Relaxed structures from a DFT study of one NH3 molecule on free-standing pristine hexagonal bilayer SiO2

They can include metastable forms, forms that only their symmetry keeps from distorting, and reference structures, such as a clean host or a free molecule. Many lattices were held, and may come from another functional. Learned potentials proposed many of the starting structures, and made any amorphous part.

A sheet (3 H, 1 N, 56 O and 28 Si atoms), relaxed in r2SCAN+rVV10:
88
Lattice="13.1536 4.5565 0 -10.5229 9.1131 0 0 0 18" pbc="T T F"
O -1.317 2.327 5.272
O 1.314 2.276 5.271
O 3.945 2.327 5.275
O 6.576 2.277 5.276
O -5.218 4.582 5.276
O 0.043 4.579 5.276
O 5.305 4.581 5.275
O 10.565 4.58 5.27
O -6.578 6.833 5.28
O -1.315 6.833 5.277
O 3.946 6.834 5.278
O 9.207 6.834 5.274
O -3.946 6.884 5.278
O 1.316 6.882 5.278
O 6.577 6.885 5.275
O -7.85 9.136 5.278
O -2.587 9.137 5.276
O 2.672 9.137 5.28
O -1.316 11.441 5.277
O 1.315 11.39 5.281
O 3.945 11.439 5.286
Si 2.644 1.542 5.81
Si 0.014 3.059 5.808
Si 5.275 3.062 5.81
Si -5.247 6.1 5.814
Si 0.015 6.098 5.812
Si 5.276 6.1 5.811
Si 10.536 6.098 5.806
Si -7.878 7.618 5.819
Si -2.615 7.618 5.813
Si 2.645 7.618 5.815
Si 7.906 7.619 5.81
Si -2.617 10.656 5.812
Si 2.643 10.654 5.821
Si 0.013 12.176 5.812
O 2.639 1.55 7.423
O 0.015 3.055 7.422
O 5.274 3.063 7.423
O -5.243 6.1 7.427
O 0.014 6.095 7.425
O 5.279 6.1 7.424
O 10.538 6.098 7.419
O -7.87 7.624 7.43
O -2.612 7.62 7.425
O 2.645 7.615 7.427
O 7.908 7.619 7.423
O -2.619 10.657 7.424
O 2.638 10.651 7.431
O 0.008 12.187 7.425
Si 2.645 1.541 9.034
Si 0.014 3.058 9.033
Si 5.273 3.064 9.036
Si -5.243 6.104 9.04
Si 0.016 6.096 9.037
Si 5.279 6.101 9.037
Si 10.535 6.099 9.03
Si -7.877 7.617 9.046
Si -2.611 7.62 9.038
Si 2.646 7.617 9.041
Si 7.908 7.622 9.036
Si -2.619 10.658 9.037
Si 2.644 10.655 9.047
Si 0.014 12.175 9.038
O -1.315 2.321 9.573
O 1.312 2.272 9.578
O 3.938 2.339 9.572
O -5.214 4.583 9.574
O 0.039 4.575 9.571
O 5.311 4.582 9.573
O 10.565 4.583 9.578
O -6.568 6.841 9.578
O -1.31 6.835 9.574
O 3.949 6.834 9.574
O 9.21 6.837 9.57
O -3.939 6.883 9.575
O 1.321 6.872 9.575
O 6.58 6.887 9.573
O -7.837 9.14 9.572
O -2.581 9.139 9.574
O 2.665 9.133 9.58
O -3.954 11.383 9.573
O 1.304 11.379 9.569
O 3.961 11.415 9.565
O -1.324 11.453 9.573
H 12.213 4.873 11.494
H 0.581 0.867 11.619
N 0.005 0.039 11.736
H 2.629 13.499 12.73

A sheet (3 H, 1 N, 56 O and 28 Si atoms), relaxed in r2SCAN+rVV10:
88
Lattice="13.1536 4.5565 0 -10.5229 9.1131 0 0 0 18" pbc="T T F"
O -1.317 2.286 5.689
O 1.314 2.273 5.686
O 3.945 2.285 5.689
O -5.251 4.557 5.688
O 0.011 4.558 5.691
O 5.272 4.557 5.689
O 10.534 4.558 5.691
O -6.578 6.83 5.69
O -3.947 6.843 5.688
O -1.316 6.829 5.689
O 1.315 6.843 5.689
O 3.946 6.83 5.688
O 6.576 6.842 5.688
O 9.207 6.829 5.692
O -7.882 9.114 5.687
O -2.619 9.114 5.689
O 2.641 9.115 5.691
O -3.947 11.385 5.688
O -1.316 11.4 5.693
O 1.314 11.386 5.691
O 3.945 11.399 5.688
Si 2.632 1.52 6.224
Si 0.003 3.038 6.225
Si 5.264 3.038 6.224
Si -5.258 6.076 6.224
Si 0.003 6.077 6.225
Si 5.265 6.076 6.224
Si 10.527 6.076 6.228
Si -7.89 7.596 6.224
Si -2.628 7.595 6.225
Si 2.634 7.596 6.225
Si 7.895 7.595 6.226
Si -2.628 10.633 6.226
Si 2.634 10.634 6.227
Si 0.004 12.153 6.229
O 2.629 1.519 7.837
O 0.005 3.036 7.838
O 5.264 3.037 7.837
O -5.258 6.076 7.837
O 0.003 6.079 7.837
O 5.264 6.076 7.837
O 10.529 6.075 7.84
O -7.892 7.598 7.837
O -2.629 7.594 7.837
O 2.634 7.595 7.838
O 7.892 7.596 7.838
O -2.631 10.632 7.838
O 2.637 10.636 7.84
O 0.005 12.153 7.841
Si 2.631 1.52 9.449
Si 5.263 3.037 9.449
Si -5.259 6.076 9.449
Si 0.004 6.078 9.45
Si 5.265 6.075 9.449
Si -7.89 7.597 9.449
Si -2.628 7.594 9.45
Si 0.001 3.039 9.45
Si 10.527 6.075 9.454
Si 2.635 7.596 9.45
Si 7.894 7.595 9.45
Si -2.629 10.632 9.451
Si 2.634 10.634 9.453
Si 0.004 12.152 9.454
O -1.312 2.279 9.988
O 1.336 2.313 9.989
O 3.958 2.261 9.985
O 6.589 2.297 9.987
O -0.018 4.56 9.985
O 5.242 4.556 9.985
O 10.48 4.557 9.988
O -3.93 6.811 9.986
O 1.331 6.818 9.987
O 6.591 6.815 9.986
O -6.56 6.86 9.984
O -1.299 6.858 9.986
O 3.96 6.853 9.986
O 9.221 6.858 9.986
O -7.898 9.115 9.988
O -2.655 9.113 9.986
O 2.616 9.113 9.987
O 7.867 9.114 9.986
O -1.303 11.371 9.987
O 1.318 11.39 9.988
O 3.971 11.358 9.988
N -10.51 9.113 11.79
H 0.437 0.875 12.083
H 3.256 12.93 12.121
H 12.3 4.466 12.314

A sheet (3 H, 1 N, 56 O and 28 Si atoms), relaxed in r2SCAN+rVV10:
88
Lattice="13.1536 4.5565 0 -10.5229 9.1131 0 0 0 18" pbc="T T F"
O 3.962 2.261 6.83
O -0.028 4.563 6.837
O -6.549 6.867 6.821
O 9.213 6.859 6.837
O 2.591 9.112 6.824
O -1.301 11.352 6.838
O -1.309 2.261 6.857
O 1.322 2.292 6.864
O 6.593 2.31 6.857
O 5.23 4.56 6.851
O 10.492 4.555 6.861
O -3.922 6.795 6.854
O 1.334 6.807 6.856
O 6.589 6.81 6.851
O -1.294 6.87 6.853
O 3.96 6.865 6.852
O -7.915 9.111 6.866
O -2.673 9.111 6.854
O 7.858 9.113 6.857
O 3.98 11.344 6.866
O 1.342 11.431 6.868
Si 2.643 1.522 7.384
Si 5.259 3.042 7.385
Si -0.004 3.051 7.383
Si -5.264 6.078 7.386
Si 0.002 6.079 7.387
Si 5.258 6.079 7.387
Si 10.51 6.081 7.386
Si -7.878 7.586 7.397
Si -2.631 7.591 7.389
Si 2.631 7.603 7.385
Si 7.888 7.595 7.387
Si -2.634 10.629 7.387
Si 2.64 10.622 7.392
Si -0.009 12.141 7.382
H -0.013 0.011 7.691
N 2.738 13.558 8.695
O 2.669 1.559 8.996
O 5.25 3.036 8.999
O -0.002 3.074 8.998
O -5.261 6.078 9.001
O -0.004 6.065 9
O 5.261 6.075 8.999
O 10.487 6.093 8.998
O -7.775 7.539 8.998
O -2.627 7.596 9.001
O 2.633 7.605 8.999
O 7.897 7.584 9
O 2.617 10.539 8.997
O -2.622 10.636 9
O -0.033 12.14 8.999
H 0.368 0.799 9.056
H 1.813 13.369 9.063
Si 2.641 1.521 10.609
Si 5.257 3.041 10.613
Si -0.003 3.054 10.614
Si -5.266 6.078 10.615
Si 0.001 6.081 10.614
Si 5.258 6.078 10.612
Si 10.51 6.082 10.611
Si -7.878 7.587 10.6
Si -2.632 7.592 10.614
Si 2.632 7.604 10.613
Si 7.888 7.595 10.613
Si -2.636 10.629 10.614
Si 2.636 10.624 10.603
Si -0.012 12.14 10.616
O 1.294 2.246 11.124
O -1.332 2.304 11.132
O -5.236 4.556 11.144
O 5.288 4.559 11.147
O 10.555 4.555 11.128
O -3.955 6.849 11.149
O 3.93 6.813 11.147
O 1.304 6.861 11.143
O 6.56 6.86 11.148
O -7.861 9.112 11.125
O -2.614 9.112 11.149
O -3.963 11.371 11.143
O 1.307 11.373 11.128
O 3.942 11.406 11.121
O 3.931 2.309 11.165
O 0.027 4.564 11.164
O -6.582 6.814 11.179
O -1.326 6.819 11.15
O 9.186 6.81 11.163
O 2.654 9.113 11.173
O -1.334 11.408 11.164

A sheet (3 H, 1 N, 56 O and 28 Si atoms), relaxed in r2SCAN+rVV10:
88
Lattice="13.1536 4.5565 0 -10.5229 9.1131 0 0 0 18" pbc="T T F"
H -9.717 9.205 5.64
H 2.131 12.838 5.934
H -0.622 0.788 6.005
N 13.139 4.564 6.235
O -1.33 2.301 8.057
O 1.32 2.294 8.058
O 3.941 2.285 8.057
O -5.254 4.554 8.058
O -0.002 4.56 8.059
O 5.265 4.557 8.059
O 10.525 4.557 8.057
O -6.576 6.83 8.056
O -3.945 6.836 8.058
O -1.313 6.84 8.059
O 1.317 6.834 8.059
O 3.946 6.831 8.06
O 6.575 6.838 8.061
O 9.203 6.824 8.062
O -7.864 9.113 8.056
O -2.628 9.116 8.058
O 2.634 9.11 8.059
O -3.951 11.388 8.058
O -1.322 11.403 8.061
O 1.302 11.367 8.055
O 3.954 11.374 8.058
Si 2.626 1.518 8.59
Si -0.001 3.039 8.595
Si 5.258 3.038 8.594
Si -5.26 6.074 8.593
Si 0 6.077 8.596
Si 5.262 6.075 8.597
Si 10.525 6.074 8.599
Si -7.893 7.595 8.589
Si -2.63 7.597 8.595
Si 2.632 7.593 8.597
Si 7.893 7.593 8.597
Si -2.633 10.635 8.595
Si 2.631 10.631 8.594
Si 0.003 12.151 8.596
O 2.623 1.517 10.204
O -0.005 3.037 10.207
O 5.261 3.038 10.207
O -5.26 6.072 10.206
O 0 6.079 10.209
O 5.262 6.073 10.21
O 10.527 6.073 10.211
O -7.894 7.595 10.203
O -2.631 7.596 10.207
O 2.633 7.592 10.209
O 7.891 7.594 10.209
O -2.633 10.632 10.208
O 2.625 10.634 10.207
O 0.004 12.154 10.208
Si 2.627 1.518 11.815
Si -0.001 3.039 11.82
Si 5.259 3.037 11.819
Si -5.263 6.075 11.818
Si 0 6.077 11.821
Si 5.261 6.074 11.823
Si 10.524 6.076 11.823
Si -7.894 7.595 11.815
Si -2.632 7.595 11.82
Si 2.631 7.594 11.822
Si 7.891 7.594 11.822
Si -2.632 10.632 11.82
Si 2.63 10.633 11.819
Si 0.001 12.152 11.821
O -1.315 2.278 12.36
O 1.316 2.281 12.355
O 3.945 2.274 12.352
O 6.576 2.28 12.357
O -0.002 4.558 12.356
O 5.257 4.555 12.358
O 10.521 4.557 12.359
O -6.577 6.837 12.351
O -3.946 6.833 12.355
O -1.316 6.837 12.357
O 1.316 6.835 12.358
O 3.948 6.837 12.359
O 6.579 6.83 12.359
O 9.209 6.837 12.357
O -7.897 9.113 12.353
O -2.633 9.114 12.357
O 2.629 9.114 12.356
O 7.888 9.113 12.357
O -1.315 11.391 12.354
O 1.316 11.393 12.359
O 3.947 11.39 12.353
